Relaxed structures from a DFT study of SiO2 (P3121); α-quartz structure, in hydrostatic tension

They can include metastable forms, forms that only their symmetry keeps from distorting, and reference structures, such as a clean host or a free molecule. Many lattices were held, and may come from another functional.

The crystal (SiO2), relaxed in r2SCAN with its hydrostatic tensile strain held at 0.8%:
{"group": "P3_121", "cell": {"a": 4.958, "c": 5.447}, "sites": [["O", "6c", 0.1516, 0.7371, 0.4562], ["Si", "3a", 0, 0.4725, "2/3"]]}

The crystal (SiO2), relaxed in r2SCAN with its hydrostatic tensile strain held at 2%:
{"group": "P3_121", "cell": {"a": 5.021, "c": 5.503}, "sites": [["O", "6c", 0.1674, 0.7504, 0.4671], ["Si", "3a", 0, 0.4799, "2/3"]]}

The crystal (SiO2), relaxed in r2SCAN with its hydrostatic tensile strain held at 4%:
{"group": "P6_422", "cell": {"a": 5.128, "c": 5.591}, "sites": [["O", "6j", 0.2109, 0.4218, 0.5], ["Si", "3c", 0, 0.5, "1/3"]]}

The crystal (SiO2), relaxed in r2SCAN with its hydrostatic tensile strain held at 3%:
{"group": "P3_121", "cell": {"a": 5.074, "c": 5.547}, "sites": [["O", "6c", 0.186, 0.7673, 0.4811], ["Si", "3a", 0, 0.4887, "2/3"]]}

The crystal (SiO2), relaxed in r2SCAN with its hydrostatic tensile strain held at 6%:
{"group": "P3_121", "cell": {"a": 5.231, "c": 5.688}, "sites": [["O", "6c", 0.2146, 0.4298, 0.8336], ["Si", "3a", 0, 0.5001, "2/3"]]}

The crystal (SiO2), relaxed in r2SCAN with its hydrostatic tensile strain held at 5%:
{"group": "P3_121", "cell": {"a": 5.18, "c": 5.64}, "sites": [["O", "6c", 0.2127, 0.426, 0.8336], ["Si", "3a", 0, 0.5001, "2/3"]]}

The crystal (SiO2), relaxed in r2SCAN with its hydrostatic tensile strain held at 4.5%:
{"group": "P3_121", "cell": {"a": 5.154, "c": 5.616}, "sites": [["O", "6c", 0.2119, 0.7879, 0.4999], ["Si", "3a", 0, 0.4999, "2/3"]]}

The crystal (SiO2), relaxed in r2SCAN with its hydrostatic tensile strain held at 4.25%:
{"group": "P3_121", "cell": {"a": 5.141, "c": 5.604}, "sites": [["O", "6c", 0.2113, 0.7884, 0.4999], ["Si", "3a", 0, 0.4999, "2/3"]]}

The crystal (SiO2), relaxed in r2SCAN with its hydrostatic tensile strain held at 8%:
{"group": "P3_121", "cell": {"a": 5.33, "c": 5.795}, "sites": [["O", "6c", 0.2182, 0.781, 0.4997], ["Si", "3a", 0, 0.4998, "2/3"]]}

The crystal (SiO2), relaxed in r2SCAN with its hydrostatic tensile strain held at 10%:
{"group": "P3_121", "cell": {"a": 5.429, "c": 5.902}, "sites": [["O", "6c", 0.2217, 0.4433, 0.8333], ["Si", "3a", 0, 0.5, "2/3"]]}

The crystal (SiO2), relaxed in r2SCAN with its hydrostatic tensile strain held at 12%:
{"group": "P3_121", "cell": {"a": 5.528, "c": 6.01}, "sites": [["O", "6c", 0.224, 0.4485, 0.8335], ["Si", "3a", 0, 0.5001, "2/3"]]}

The crystal (SiO2), relaxed in r2SCAN with its hydrostatic tensile strain held at 14%:
{"group": "P3_121", "cell": {"a": 5.626, "c": 6.119}, "sites": [["O", "6c", 0.2261, 0.4529, 0.8336], ["Si", "3a", 0, 0.5001, "2/3"]]}

The crystal (SiO2), relaxed in r2SCAN with its hydrostatic tensile strain held at 16%:
{"group": "P3_121", "cell": {"a": 5.725, "c": 6.224}, "sites": [["O", "6c", 0.2284, 0.7716, 0.4999], ["Si", "3a", 0, 0.4999, "2/3"]]}

The crystal (SiO2), relaxed in r2SCAN with its hydrostatic tensile strain held at 18%:
{"group": "P3_121", "cell": {"a": 5.824, "c": 6.332}, "sites": [["O", "6c", 0.2299, 0.4602, 0.8333], ["Si", "3a", 0, 0.5001, "2/3"]]}

The crystal (SiO2), relaxed in r2SCAN with its hydrostatic tensile strain held at 20%:
{"group": "P3_121", "cell": {"a": 5.923, "c": 6.438}, "sites": [["O", "6c", 0.2314, 0.7682, 0.4999], ["Si", "3a", 0, 0.4996, "2/3"]]}

The crystal (SiO2), relaxed in r2SCAN with its hydrostatic tensile strain held at 22%:
{"group": "P3_121", "cell": {"a": 6.022, "c": 6.545}, "sites": [["O", "6c", 0.2322, 0.4658, 0.8334], ["Si", "3a", 0, 0.5006, "2/3"]]}

The crystal (SiO2), relaxed in r2SCAN with its hydrostatic tensile strain held at 24%:
{"group": "P3_121", "cell": {"a": 6.122, "c": 6.65}, "sites": [["O", "6c", 0.2332, 0.4682, 0.8333], ["Si", "3a", 0, 0.5007, "2/3"]]}

The crystal (SiO2), relaxed in r2SCAN with its hydrostatic tensile strain held at 26%:
{"group": "P3_121", "cell": {"a": 6.224, "c": 6.749}, "sites": [["O", "6c", 0.2351, 0.4705, 0.8326], ["Si", "3a", 0, 0.4988, "2/3"]]}

The crystal (SiO2), relaxed in r2SCAN with its hydrostatic tensile strain held at 22%:
{"group": "P3_121", "cell": {"a": 5.999, "c": 6.597}, "sites": [["O", "6c", 0.2089, 0.4652, 0.8179], ["Si", "3a", 0, 0.4762, "2/3"]]}

The crystal (SiO2), relaxed in r2SCAN with its hydrostatic tensile strain held at 21%:
{"group": "P3_121", "cell": {"a": 5.972, "c": 6.492}, "sites": [["O", "6c", 0.2319, 0.4646, 0.8333], ["Si", "3a", 0, 0.5003, "2/3"]]}

The crystal (SiO2), relaxed in r2SCAN with its hydrostatic tensile strain held at 21.5%:
{"group": "P3_121", "cell": {"a": 5.997, "c": 6.519}, "sites": [["O", "6c", 0.2325, 0.4653, 0.8333], ["Si", "3a", 0, 0.4999, "2/3"]]}

The crystal (SiO2), relaxed in r2SCAN with its hydrostatic tensile strain held at 21%:
{"group": "P3_121", "cell": {"a": 5.957, "c": 6.526}, "sites": [["O", "6c", 0.2117, 0.4639, 0.8203], ["Si", "3a", 0, 0.4804, "2/3"]]}

The crystal (SiO2), relaxed in r2SCAN with its hydrostatic tensile strain held at 20.5%:
{"group": "P3_121", "cell": {"a": 5.948, "c": 6.465}, "sites": [["O", "6c", 0.2317, 0.464, 0.8333], ["Si", "3a", 0, 0.5002, "2/3"]]}

The crystal (SiO2), relaxed in r2SCAN with its hydrostatic tensile strain held at 20.5%:
{"group": "P3_121", "cell": {"a": 5.936, "c": 6.491}, "sites": [["O", "6c", 0.2136, 0.4632, 0.3215], ["Si", "3b", 0, 0.4825, "1/6"]]}

The crystal (SiO2), relaxed in r2SCAN with its hydrostatic tensile strain held at 20%:
{"group": "P3_121", "cell": {"a": 5.915, "c": 6.457}, "sites": [["O", "6c", 0.2157, 0.4627, 0.823], ["Si", "3a", 0, 0.4849, "2/3"]]}

The crystal (SiO2), relaxed in r2SCAN with its hydrostatic tensile strain held at 19%:
{"group": "P3_121", "cell": {"a": 5.874, "c": 6.385}, "sites": [["O", "6c", 0.2309, 0.769, 0.4999], ["Si", "3a", 0, 0.4998, "2/3"]]}

The crystal (SiO2), relaxed in r2SCAN with its hydrostatic tensile strain held at 19.5%:
{"group": "P3_121", "cell": {"a": 5.899, "c": 6.41}, "sites": [["O", "6c", 0.2312, 0.4626, 0.8332], ["Si", "3a", 0, 0.4999, "2/3"]]}

The crystal (SiO2), relaxed in r2SCAN with its hydrostatic tensile strain held at 19.5%:
{"group": "P3_121", "cell": {"a": 5.892, "c": 6.424}, "sites": [["O", "6c", 0.2184, 0.4622, 0.8249], ["Si", "3a", 0, 0.488, "2/3"]]}

The crystal (SiO2), relaxed in r2SCAN with its hydrostatic tensile strain held at 19%:
{"group": "P3_121", "cell": {"a": 5.871, "c": 6.391}, "sites": [["O", "6c", 0.222, 0.4617, 0.3274], ["Si", "3b", 0, 0.4916, "1/6"]]}

The crystal (SiO2), relaxed in r2SCAN with its hydrostatic tensile strain held at 18.5%:
{"group": "P3_121", "cell": {"a": 5.848, "c": 6.359}, "sites": [["O", "6c", 0.2294, 0.4611, 0.8325], ["Si", "3a", 0, 0.4989, "2/3"]]}

The crystal (SiO2), relaxed in r2SCAN with its hydrostatic tensile strain held at 3.5%:
{"group": "P3_121", "cell": {"a": 5.101, "c": 5.57}, "sites": [["O", "6c", 0.2033, 0.7836, 0.4946], ["Si", "3a", 0, 0.4969, "2/3"]]}

The crystal (SiO2), relaxed in r2SCAN with its hydrostatic tensile strain held at 3.75%:
{"group": "P3_121", "cell": {"a": 5.116, "c": 5.577}, "sites": [["O", "6c", 0.2082, 0.4208, 0.8352], ["Si", "3a", 0, 0.5011, "2/3"]]}

The crystal (SiO2), relaxed in PBEsol with its hydrostatic tensile strain held at 0.8%:
{"group": "P3_121", "cell": {"a": 4.992, "c": 5.478}, "sites": [["O", "6c", 0.1539, 0.74, 0.4578], ["Si", "3a", 0, 0.4743, "2/3"]]}

The crystal (SiO2), relaxed in PBEsol with its hydrostatic tensile strain held at 2%:
{"group": "P3_121", "cell": {"a": 5.055, "c": 5.534}, "sites": [["O", "6c", 0.1712, 0.755, 0.4702], ["Si", "3a", 0, 0.4823, "2/3"]]}

The crystal (SiO2), relaxed in PBEsol with its hydrostatic tensile strain held at 4%:
{"group": "P3_121", "cell": {"a": 5.163, "c": 5.624}, "sites": [["O", "6c", 0.2108, 0.7888, 0.4998], ["Si", "3a", 0, 0.4999, "2/3"]]}

The crystal (SiO2), relaxed in PBEsol with its hydrostatic tensile strain held at 3%:
{"group": "P3_121", "cell": {"a": 5.109, "c": 5.579}, "sites": [["O", "6c", 0.1946, 0.7767, 0.4882], ["Si", "3a", 0, 0.4932, "2/3"]]}

The crystal (SiO2), relaxed in PBEsol with its hydrostatic tensile strain held at 2.5%:
{"group": "P3_121", "cell": {"a": 5.083, "c": 5.556}, "sites": [["O", "6c", 0.1807, 0.7637, 0.4774], ["Si", "3a", 0, 0.4867, "2/3"]]}

The crystal (SiO2), relaxed in PBEsol with its hydrostatic tensile strain held at 3.5%:
{"group": "P3_121", "cell": {"a": 5.136, "c": 5.602}, "sites": [["O", "6c", 0.2098, 0.79, 0.4999], ["Si", "3a", 0, 0.4999, "2/3"]]}

The crystal (SiO2), relaxed in PBEsol with its hydrostatic tensile strain held at 3.75%:
{"group": "P3_121", "cell": {"a": 5.149, "c": 5.615}, "sites": [["O", "6c", 0.2104, 0.4209, 0.8334], ["Si", "3a", 0, 0.5, "2/3"]]}

The crystal (SiO2), relaxed in PBEsol with its hydrostatic tensile strain held at 6%:
{"group": "P3_121", "cell": {"a": 5.266, "c": 5.724}, "sites": [["O", "6c", 0.2153, 0.4306, 0.3334], ["Si", "3b", 0, 0.5, "1/6"]]}

The crystal (SiO2), relaxed in PBEsol with its hydrostatic tensile strain held at 8%:
{"group": "P3_121", "cell": {"a": 5.366, "c": 5.832}, "sites": [["O", "6c", 0.219, 0.438, 0.3334], ["Si", "3b", 0, 0.5001, "1/6"]]}

The crystal (SiO2), relaxed in PBEsol with its hydrostatic tensile strain held at 10%:
{"group": "P6_422", "cell": {"a": 5.463, "c": 5.944}, "sites": [["O", "6j", 0.222, 0.444, 0.5], ["Si", "3c", 0, 0.5, "1/3"]]}

The crystal (SiO2), relaxed in PBEsol with its hydrostatic tensile strain held at 12%:
{"group": "P3_121", "cell": {"a": 5.562, "c": 6.052}, "sites": [["O", "6c", 0.2247, 0.4496, 0.3334], ["Si", "3b", 0, 0.5, "1/6"]]}

The crystal (SiO2), relaxed in PBEsol with its hydrostatic tensile strain held at 14%:
{"group": "P3_121", "cell": {"a": 5.663, "c": 6.158}, "sites": [["O", "6c", 0.2261, 0.4542, 0.8341], ["Si", "3a", 0, 0.5004, "2/3"]]}

The crystal (SiO2), relaxed in PBEsol with its hydrostatic tensile strain held at 16%:
{"group": "P3_121", "cell": {"a": 5.762, "c": 6.266}, "sites": [["O", "6c", 0.2284, 0.458, 0.8336], ["Si", "3a", 0, 0.5001, "2/3"]]}

The crystal (SiO2), relaxed in PBEsol with its hydrostatic tensile strain held at 20%:
{"group": "P3_121", "cell": {"a": 5.961, "c": 6.481}, "sites": [["O", "6c", 0.2317, 0.4643, 0.8334], ["Si", "3a", 0, 0.5001, "2/3"]]}

The crystal (SiO2), relaxed in PBEsol with its hydrostatic tensile strain held at 22%:
{"group": "P3_121", "cell": {"a": 6.062, "c": 6.585}, "sites": [["O", "6c", 0.2334, 0.7664, 0.4996], ["Si", "3a", 0, 0.4994, "2/3"]]}

The crystal (SiO2), relaxed in PBEsol with its hydrostatic tensile strain held at 24%:
{"group": "P3_121", "cell": {"a": 6.161, "c": 6.693}, "sites": [["O", "6c", 0.2338, 0.4694, 0.333], ["Si", "3b", 0, 0.5003, "1/6"]]}

The crystal (SiO2), relaxed in PBEsol with its hydrostatic tensile strain held at 20%:
{"group": "P3_121", "cell": {"a": 5.948, "c": 6.51}, "sites": [["O", "6c", 0.2146, 0.4635, 0.8214], ["Si", "3a", 0, 0.4831, "2/3"]]}

The crystal (SiO2), relaxed in PBEsol with its hydrostatic tensile strain held at 19%:
{"group": "P3_121", "cell": {"a": 5.911, "c": 6.428}, "sites": [["O", "6c", 0.2312, 0.463, 0.8333], ["Si", "3a", 0, 0.5, "2/3"]]}

The crystal (SiO2), relaxed in PBEsol with its hydrostatic tensile strain held at 19.5%:
{"group": "P3_121", "cell": {"a": 5.937, "c": 6.453}, "sites": [["O", "6c", 0.2319, 0.464, 0.8332], ["Si", "3a", 0, 0.4995, "2/3"]]}

The crystal (SiO2), relaxed in PBEsol with its hydrostatic tensile strain held at 19.5%:
{"group": "P3_121", "cell": {"a": 5.926, "c": 6.476}, "sites": [["O", "6c", 0.2166, 0.463, 0.8233], ["Si", "3a", 0, 0.4858, "2/3"]]}

The crystal (SiO2), relaxed in PBEsol with its hydrostatic tensile strain held at 19%:
{"group": "P3_121", "cell": {"a": 5.905, "c": 6.44}, "sites": [["O", "6c", 0.2193, 0.4625, 0.825], ["Si", "3a", 0, 0.4884, "2/3"]]}

The crystal (SiO2), relaxed in PBEsol with its hydrostatic tensile strain held at 18.5%:
{"group": "P3_121", "cell": {"a": 5.885, "c": 6.402}, "sites": [["O", "6c", 0.2245, 0.4621, 0.8286], ["Si", "3a", 0, 0.4937, "2/3"]]}

The crystal (SiO2), relaxed in PBEsol with its hydrostatic tensile strain held at 18%:
{"group": "P3_121", "cell": {"a": 5.859, "c": 6.378}, "sites": [["O", "6c", 0.2268, 0.4614, 0.8304], ["Si", "3a", 0, 0.496, "2/3"]]}

The crystal (SiO2), relaxed in PBEsol with its hydrostatic tensile strain held at 17.3%:
{"group": "P3_121", "cell": {"a": 5.828, "c": 6.334}, "sites": [["O", "6c", 0.23, 0.4607, 0.3334], ["Si", "3b", 0, 0.4999, "1/6"]]}

The crystal (SiO2), relaxed in RPBE with its hydrostatic tensile strain held at 0.8%:
{"group": "P3_121", "cell": {"a": 5.141, "c": 5.617}, "sites": [["O", "6c", 0.2, 0.7827, 0.4929], ["Si", "3a", 0, 0.4959, "2/3"]]}

The crystal (SiO2), relaxed in RPBE with its hydrostatic tensile strain held at 2%:
{"group": "P3_121", "cell": {"a": 5.208, "c": 5.672}, "sites": [["O", "6c", 0.2109, 0.4225, 0.8337], ["Si", "3a", 0, 0.5001, "2/3"]]}

The crystal (SiO2), relaxed in RPBE with its hydrostatic tensile strain held at 1.4%:
{"group": "P3_121", "cell": {"a": 5.175, "c": 5.644}, "sites": [["O", "6c", 0.2097, 0.4199, 0.8336], ["Si", "3a", 0, 0.5002, "2/3"]]}

The crystal (SiO2), relaxed in RPBE with its hydrostatic tensile strain held at 4%:
{"group": "P3_121", "cell": {"a": 5.313, "c": 5.778}, "sites": [["O", "6c", 0.215, 0.4303, 0.8336], ["Si", "3a", 0, 0.5002, "2/3"]]}

The crystal (SiO2), relaxed in RPBE with its hydrostatic tensile strain held at 6%:
{"group": "P3_121", "cell": {"a": 5.415, "c": 5.889}, "sites": [["O", "6c", 0.218, 0.4372, 0.8338], ["Si", "3a", 0, 0.5004, "2/3"]]}

The crystal (SiO2), relaxed in RPBE with its hydrostatic tensile strain held at 8%:
{"group": "P3_121", "cell": {"a": 5.519, "c": 5.996}, "sites": [["O", "6c", 0.2215, 0.4432, 0.3333], ["Si", "3b", 0, 0.4999, "1/6"]]}

The crystal (SiO2), relaxed in RPBE with its hydrostatic tensile strain held at 10%:
{"group": "P3_121", "cell": {"a": 5.619, "c": 6.111}, "sites": [["O", "6c", 0.224, 0.776, 0.4998], ["Si", "3a", 0, 0.4998, "2/3"]]}

The crystal (SiO2), relaxed in RPBE with its hydrostatic tensile strain held at 12%:
{"group": "P3_121", "cell": {"a": 5.721, "c": 6.222}, "sites": [["O", "6c", 0.2256, 0.4521, 0.8335], ["Si", "3a", 0, 0.5, "2/3"]]}

The crystal (SiO2), relaxed in RPBE with its hydrostatic tensile strain held at 14%:
{"group": "P3_121", "cell": {"a": 5.824, "c": 6.333}, "sites": [["O", "6c", 0.2269, 0.4558, 0.834], ["Si", "3a", 0, 0.5003, "2/3"]]}

The crystal (SiO2), relaxed in RPBE with its hydrostatic tensile strain held at 16%:
{"group": "P3_121", "cell": {"a": 5.926, "c": 6.443}, "sites": [["O", "6c", 0.2285, 0.4587, 0.834], ["Si", "3a", 0, 0.5002, "2/3"]]}

The crystal (SiO2), relaxed in RPBE with its hydrostatic tensile strain held at 18%:
{"group": "P3_121", "cell": {"a": 6.029, "c": 6.552}, "sites": [["O", "6c", 0.2304, 0.7692, 0.4998], ["Si", "3a", 0, 0.4998, "2/3"]]}

The crystal (SiO2), relaxed in RPBE with its hydrostatic tensile strain held at 20%:
{"group": "P3_121", "cell": {"a": 6.131, "c": 6.664}, "sites": [["O", "6c", 0.2316, 0.7682, 0.4999], ["Si", "3a", 0, 0.5002, "2/3"]]}

The crystal (SiO2), relaxed in RPBE with its hydrostatic tensile strain held at 22%:
{"group": "P3_121", "cell": {"a": 6.234, "c": 6.774}, "sites": [["O", "6c", 0.2325, 0.767, 0.0001], ["Si", "3b", 0, 0.4999, "1/6"]]}

The crystal (SiO2), relaxed in RPBE with its hydrostatic tensile strain held at 18%:
{"group": "P3_121", "cell": {"a": 6.006, "c": 6.602}, "sites": [["O", "6c", 0.2089, 0.4601, 0.8191], ["Si", "3a", 0, 0.4761, "2/3"]]}

The crystal (SiO2), relaxed in RPBE with its hydrostatic tensile strain held at 17%:
{"group": "P3_121", "cell": {"a": 5.978, "c": 6.498}, "sites": [["O", "6c", 0.23, 0.77, 0.4999], ["Si", "3a", 0, 0.4999, "2/3"]]}

The crystal (SiO2), relaxed in RPBE with its hydrostatic tensile strain held at 17.5%:
{"group": "P3_121", "cell": {"a": 6.003, "c": 6.527}, "sites": [["O", "6c", 0.2303, 0.4607, 0.8332], ["Si", "3a", 0, 0.5001, "2/3"]]}

The crystal (SiO2), relaxed in RPBE with its hydrostatic tensile strain held at 17.5%:
{"group": "P3_121", "cell": {"a": 5.985, "c": 6.566}, "sites": [["O", "6c", 0.2104, 0.4598, 0.8204], ["Si", "3a", 0, 0.4784, "2/3"]]}

The crystal (SiO2), relaxed in RPBE with its hydrostatic tensile strain held at 17%:
{"group": "P3_121", "cell": {"a": 5.963, "c": 6.53}, "sites": [["O", "6c", 0.2121, 0.4591, 0.8215], ["Si", "3a", 0, 0.4808, "2/3"]]}

The crystal (SiO2), relaxed in RPBE with its hydrostatic tensile strain held at 16.5%:
{"group": "P3_121", "cell": {"a": 5.952, "c": 6.47}, "sites": [["O", "6c", 0.2297, 0.4595, 0.8333], ["Si", "3a", 0, 0.4999, "2/3"]]}

The crystal (SiO2), relaxed in RPBE with its hydrostatic tensile strain held at 16.75%:
{"group": "P3_121", "cell": {"a": 5.964, "c": 6.486}, "sites": [["O", "6c", 0.2298, 0.4598, 0.3332], ["Si", "3b", 0, 0.5, "1/6"]]}

The crystal (SiO2), relaxed in RPBE with its hydrostatic tensile strain held at 16.75%:
{"group": "P3_121", "cell": {"a": 5.952, "c": 6.512}, "sites": [["O", "6c", 0.213, 0.4589, 0.3222], ["Si", "3b", 0, 0.4821, "1/6"]]}

The crystal (SiO2), relaxed in RPBE with its hydrostatic tensile strain held at 16.5%:
{"group": "P3_121", "cell": {"a": 5.941, "c": 6.494}, "sites": [["O", "6c", 0.2141, 0.4587, 0.8228], ["Si", "3a", 0, 0.4833, "2/3"]]}

The crystal (SiO2), relaxed in RPBE with its hydrostatic tensile strain held at 16.25%:
{"group": "P3_121", "cell": {"a": 5.939, "c": 6.457}, "sites": [["O", "6c", 0.2295, 0.4591, 0.8333], ["Si", "3a", 0, 0.4999, "2/3"]]}

The crystal (SiO2), relaxed in RPBE with its hydrostatic tensile strain held at 16.25%:
{"group": "P3_121", "cell": {"a": 5.93, "c": 6.477}, "sites": [["O", "6c", 0.2152, 0.4584, 0.8237], ["Si", "3a", 0, 0.4848, "2/3"]]}

The crystal (SiO2), relaxed in RPBE with its hydrostatic tensile strain held at 16%:
{"group": "P3_121", "cell": {"a": 5.919, "c": 6.459}, "sites": [["O", "6c", 0.2164, 0.4581, 0.8245], ["Si", "3a", 0, 0.4862, "2/3"]]}

The crystal (SiO2), relaxed in RPBE with its hydrostatic tensile strain held at 15%:
{"group": "P3_121", "cell": {"a": 5.875, "c": 6.388}, "sites": [["O", "6c", 0.2282, 0.4573, 0.8336], ["Si", "3a", 0, 0.5, "2/3"]]}

The crystal (SiO2), relaxed in RPBE with its hydrostatic tensile strain held at 15.5%:
{"group": "P3_121", "cell": {"a": 5.9, "c": 6.416}, "sites": [["O", "6c", 0.229, 0.4582, 0.8334], ["Si", "3a", 0, 0.4998, "2/3"]]}

The crystal (SiO2), relaxed in RPBE with its hydrostatic tensile strain held at 15.75%:
{"group": "P3_121", "cell": {"a": 5.913, "c": 6.43}, "sites": [["O", "6c", 0.229, 0.4585, 0.8332], ["Si", "3a", 0, 0.5002, "2/3"]]}

The crystal (SiO2), relaxed in RPBE with its hydrostatic tensile strain held at 15.75%:
{"group": "P3_121", "cell": {"a": 5.907, "c": 6.444}, "sites": [["O", "6c", 0.2178, 0.458, 0.8256], ["Si", "3a", 0, 0.4878, "2/3"]]}

The crystal (SiO2), relaxed in RPBE with its hydrostatic tensile strain held at 15.5%:
{"group": "P3_121", "cell": {"a": 5.897, "c": 6.423}, "sites": [["O", "6c", 0.2195, 0.4577, 0.8266], ["Si", "3a", 0, 0.4898, "2/3"]]}

The crystal (SiO2), relaxed in RPBE with its hydrostatic tensile strain held at 15.25%:
{"group": "P3_121", "cell": {"a": 5.886, "c": 6.405}, "sites": [["O", "6c", 0.2278, 0.4577, 0.8326], ["Si", "3a", 0, 0.4989, "2/3"]]}
